Relaxed crystal structures

Tm2Au2In (P4/mbm), relaxed in r2SCAN:
{"group": "P4/mbm", "cell": {"a": 7.835, "c": 3.637}, "sites": [["Tm", "4g", 0.1678, 0.6678, 0], ["Au", "4h", 0.3703, 0.8703, 0.5], ["In", "2b", 0, 0, 0.5]]}

SmAuSn (P63mc), relaxed in r2SCAN:
{"group": "P6_3mc", "cell": {"a": 4.713, "c": 7.589}, "sites": [["Sm", "2a", 0, 0, 0], ["Au", "2b", "1/3", "2/3", 0.1765], ["Sn", "2b", "1/3", "2/3", 0.7749]]}
